Relaxed surfaces of Zn3Mo2Ga (P4132)

Miller indices refer to the conventional cell with roughly a = 7.0 Å. A slab's termination, or an adsorbate's site, needn't be the most stable one. Unless it was free, the lattice is the bulk crystal's, which may come from another functional.

A (110) slab with C added as an adsorbate (1 C, 8 Ga, 16 Mo and 24 Zn atoms), relaxed in r2SCAN with the first 26 atoms held:
49
Lattice="6.9257 0 0 0 9.7944 0 0 0 24.425" pbc="T T F"
Zn 5.607 2.421 6.115
Zn 3.122 0.016 6.195
Zn 0.934 1.264 6.885
Zn 0.858 3.687 6.855
Ga 0.829 8.585 7.015
Zn 0.812 6.113 7.1
Mo 5.297 0.113 7.608
Mo 3.463 2.367 7.605
Mo 5.305 4.754 7.58
Mo 3.275 7.425 7.591
Ga 2.649 4.852 8.197
Zn 5.966 7.329 8.224
Zn 2.435 0.07 8.6
Ga 6.239 2.428 8.583
Mo 6.879 4.849 9.596
Mo 1.802 7.379 9.599
Mo 6.848 0.002 9.683
Mo 1.797 2.477 9.686
Zn 4.337 3.665 9.848
Zn 4.348 6.097 9.765
Ga 4.325 8.572 9.779
Zn 4.314 1.239 9.884
Zn 2.564 4.924 10.842
Zn 6.132 7.319 10.799
Zn 2.631 0.027 11.083
Zn 5.988 2.421 11.126
Zn 0.846 1.202 12.137
Ga 0.848 3.698 12.138
Zn 0.886 6.14 12.115
Zn 0.878 8.547 12.079
Mo 5.211 4.927 12.187
Mo 3.463 7.348 12.183
Mo 3.381 2.502 12.301
Mo 5.252 9.74 12.306
Zn 2.742 4.989 13.336
Ga 5.908 7.292 13.341
Zn 6.172 2.416 13.705
Ga 2.505 9.779 13.741
Mo 1.924 2.533 14.304
Mo 6.781 9.655 14.309
Mo 6.871 4.961 14.454
Mo 1.697 7.304 14.451
Zn 4.373 1.213 14.805
Ga 4.396 3.69 14.87
Zn 4.281 6.153 14.979
Zn 4.284 8.568 14.971
Zn 2.261 4.731 15.811
C 0.843 6.117 15.789
Zn 6.338 7.506 15.891

A (110) slab with C added as an adsorbate (1 C, 8 Ga, 16 Mo and 24 Zn atoms), relaxed in r2SCAN with the first 26 atoms held:
49
Lattice="6.9257 0 0 0 9.7944 0 0 0 24.425" pbc="T T F"
Zn 5.607 2.421 6.115
Zn 3.122 0.016 6.195
Zn 0.934 1.264 6.885
Zn 0.858 3.687 6.855
Ga 0.829 8.585 7.015
Zn 0.812 6.113 7.1
Mo 5.297 0.113 7.608
Mo 3.463 2.367 7.605
Mo 5.305 4.754 7.58
Mo 3.275 7.425 7.591
Ga 2.649 4.852 8.197
Zn 5.966 7.329 8.224
Zn 2.435 0.07 8.6
Ga 6.239 2.428 8.583
Mo 6.879 4.849 9.596
Mo 1.802 7.379 9.599
Mo 6.848 0.002 9.683
Mo 1.797 2.477 9.686
Zn 4.337 3.665 9.848
Zn 4.348 6.097 9.765
Ga 4.325 8.572 9.779
Zn 4.314 1.239 9.884
Zn 2.564 4.924 10.842
Zn 6.132 7.319 10.799
Zn 2.631 0.027 11.083
Zn 5.988 2.421 11.126
Zn 0.872 6.134 12.051
Zn 0.835 8.575 12.104
Zn 0.85 1.21 12.164
Mo 3.428 2.472 12.246
Ga 0.885 3.667 12.176
Mo 5.248 4.899 12.241
Mo 3.383 7.37 12.224
Mo 5.209 9.788 12.311
Zn 2.744 4.945 13.334
Ga 5.867 7.345 13.323
Zn 5.989 2.488 13.584
Ga 2.549 9.758 13.676
Mo 1.713 7.261 14.33
Mo 6.812 5.042 14.354
Mo 1.776 2.549 14.497
Mo 6.804 9.751 14.47
Zn 4.297 1.253 14.876
Ga 4.292 3.725 14.957
Zn 4.247 6.189 15.018
Zn 4.31 8.603 15.024
C 0.193 1.699 15.209
Zn 2.063 4.964 15.767
Zn 6.49 7.364 15.812

A (110) slab with O added as an adsorbate (8 Ga, 16 Mo, 1 O and 24 Zn atoms), relaxed in r2SCAN with the first 26 atoms held:
49
Lattice="6.9257 0 0 0 9.7944 0 0 0 24.425" pbc="T T F"
Zn 5.607 2.421 6.115
Zn 3.122 0.016 6.195
Zn 0.934 1.264 6.885
Zn 0.858 3.687 6.855
Ga 0.829 8.585 7.015
Zn 0.812 6.113 7.1
Mo 5.297 0.113 7.608
Mo 3.463 2.367 7.605
Mo 5.305 4.754 7.58
Mo 3.275 7.425 7.591
Ga 2.649 4.852 8.197
Zn 5.966 7.329 8.224
Zn 2.435 0.07 8.6
Ga 6.239 2.428 8.583
Mo 6.879 4.849 9.596
Mo 1.802 7.379 9.599
Mo 6.848 0.002 9.683
Mo 1.797 2.477 9.686
Zn 4.337 3.665 9.848
Zn 4.348 6.097 9.765
Ga 4.325 8.572 9.779
Zn 4.314 1.239 9.884
Zn 2.564 4.924 10.842
Zn 6.132 7.319 10.799
Zn 2.631 0.027 11.083
Zn 5.988 2.421 11.126
Zn 0.883 6.134 12.036
Ga 0.867 3.681 12.148
Zn 0.861 8.566 12.073
Zn 0.848 1.213 12.156
Mo 3.427 7.366 12.238
Mo 3.39 2.477 12.3
Mo 5.248 4.903 12.279
Mo 5.235 9.744 12.308
Ga 5.929 7.31 13.347
Zn 2.756 4.965 13.352
Zn 6.012 2.428 13.59
Ga 2.533 0.004 13.728
Mo 1.711 7.275 14.309
Mo 6.793 9.705 14.331
Mo 1.725 2.548 14.418
Mo 0.051 4.986 14.408
Zn 4.379 1.201 14.884
Ga 4.296 3.646 14.882
Zn 4.397 6.105 15.049
Zn 4.309 8.549 14.974
O 0.914 3.747 15.767
Zn 6.531 7.414 15.838
Zn 2.239 5.241 15.927

A (110) slab with O added as an adsorbate (8 Ga, 16 Mo, 1 O and 24 Zn atoms), relaxed in r2SCAN with the first 26 atoms held:
49
Lattice="6.9257 0 0 0 9.7944 0 0 0 24.425" pbc="T T F"
Zn 5.607 2.421 6.115
Zn 3.122 0.016 6.195
Zn 0.934 1.264 6.885
Zn 0.858 3.687 6.855
Ga 0.829 8.585 7.015
Zn 0.812 6.113 7.1
Mo 5.297 0.113 7.608
Mo 3.463 2.367 7.605
Mo 5.305 4.754 7.58
Mo 3.275 7.425 7.591
Ga 2.649 4.852 8.197
Zn 5.966 7.329 8.224
Zn 2.435 0.07 8.6
Ga 6.239 2.428 8.583
Mo 6.879 4.849 9.596
Mo 1.802 7.379 9.599
Mo 6.848 0.002 9.683
Mo 1.797 2.477 9.686
Zn 4.337 3.665 9.848
Zn 4.348 6.097 9.765
Ga 4.325 8.572 9.779
Zn 4.314 1.239 9.884
Zn 2.564 4.924 10.842
Zn 6.132 7.319 10.799
Zn 2.631 0.027 11.083
Zn 5.988 2.421 11.126
Ga 0.876 3.669 12.135
Zn 0.887 6.143 12.084
Zn 0.856 8.575 12.084
Zn 0.849 1.202 12.241
Mo 5.254 4.908 12.239
Mo 3.43 7.363 12.213
Mo 3.375 2.461 12.298
Mo 5.259 9.751 12.283
Zn 2.727 4.962 13.344
Ga 5.932 7.331 13.358
Zn 5.937 2.43 13.553
Ga 2.767 9.762 13.566
Mo 6.787 4.877 14.319
Mo 1.79 7.4 14.324
Mo 1.614 2.58 14.532
Mo 0.157 9.651 14.53
Zn 4.401 1.2 14.953
Ga 4.229 3.65 14.958
Zn 4.282 6.147 15.012
Zn 4.446 8.586 15.096
O 0.887 1.231 15.651
Zn 2.016 5.064 15.75
Zn 6.589 7.191 15.823

A (110) slab (8 Ga, 16 Mo and 24 Zn atoms), relaxed in r2SCAN with the first 26 atoms held:
48
Lattice="6.9257 0 0 0 9.7944 0 0 0 24.425" pbc="T T F"
Zn 5.607 2.421 6.115
Zn 3.122 0.016 6.195
Zn 0.934 1.264 6.885
Zn 0.858 3.687 6.855
Ga 0.829 8.585 7.015
Zn 0.812 6.113 7.1
Mo 5.297 0.113 7.608
Mo 3.463 2.367 7.605
Mo 5.305 4.754 7.58
Mo 3.275 7.425 7.591
Ga 2.649 4.852 8.197
Zn 5.966 7.329 8.224
Zn 2.435 0.07 8.6
Ga 6.239 2.428 8.583
Mo 6.879 4.849 9.596
Mo 1.802 7.379 9.599
Mo 6.848 0.002 9.683
Mo 1.797 2.477 9.686
Zn 4.337 3.665 9.848
Zn 4.348 6.097 9.765
Ga 4.325 8.572 9.779
Zn 4.314 1.239 9.884
Zn 2.564 4.924 10.842
Zn 6.132 7.319 10.799
Zn 2.631 0.027 11.083
Zn 5.988 2.421 11.126
Zn 0.881 6.136 12.045
Ga 0.87 3.675 12.144
Zn 0.858 8.563 12.076
Zn 0.847 1.201 12.159
Mo 5.272 4.9 12.248
Mo 3.402 7.376 12.242
Mo 3.391 2.48 12.334
Mo 5.247 9.749 12.339
Zn 2.757 4.966 13.33
Ga 5.888 7.324 13.347
Zn 6.148 2.429 13.695
Ga 2.554 9.754 13.723
Mo 1.913 2.528 14.336
Mo 6.806 4.997 14.322
Mo 1.744 7.278 14.32
Mo 6.821 9.656 14.348
Zn 4.385 1.216 14.843
Ga 4.367 3.69 14.919
Zn 4.259 6.164 15.046
Zn 4.337 8.585 15.083
Zn 2.065 4.93 15.729
Zn 6.52 7.307 15.81
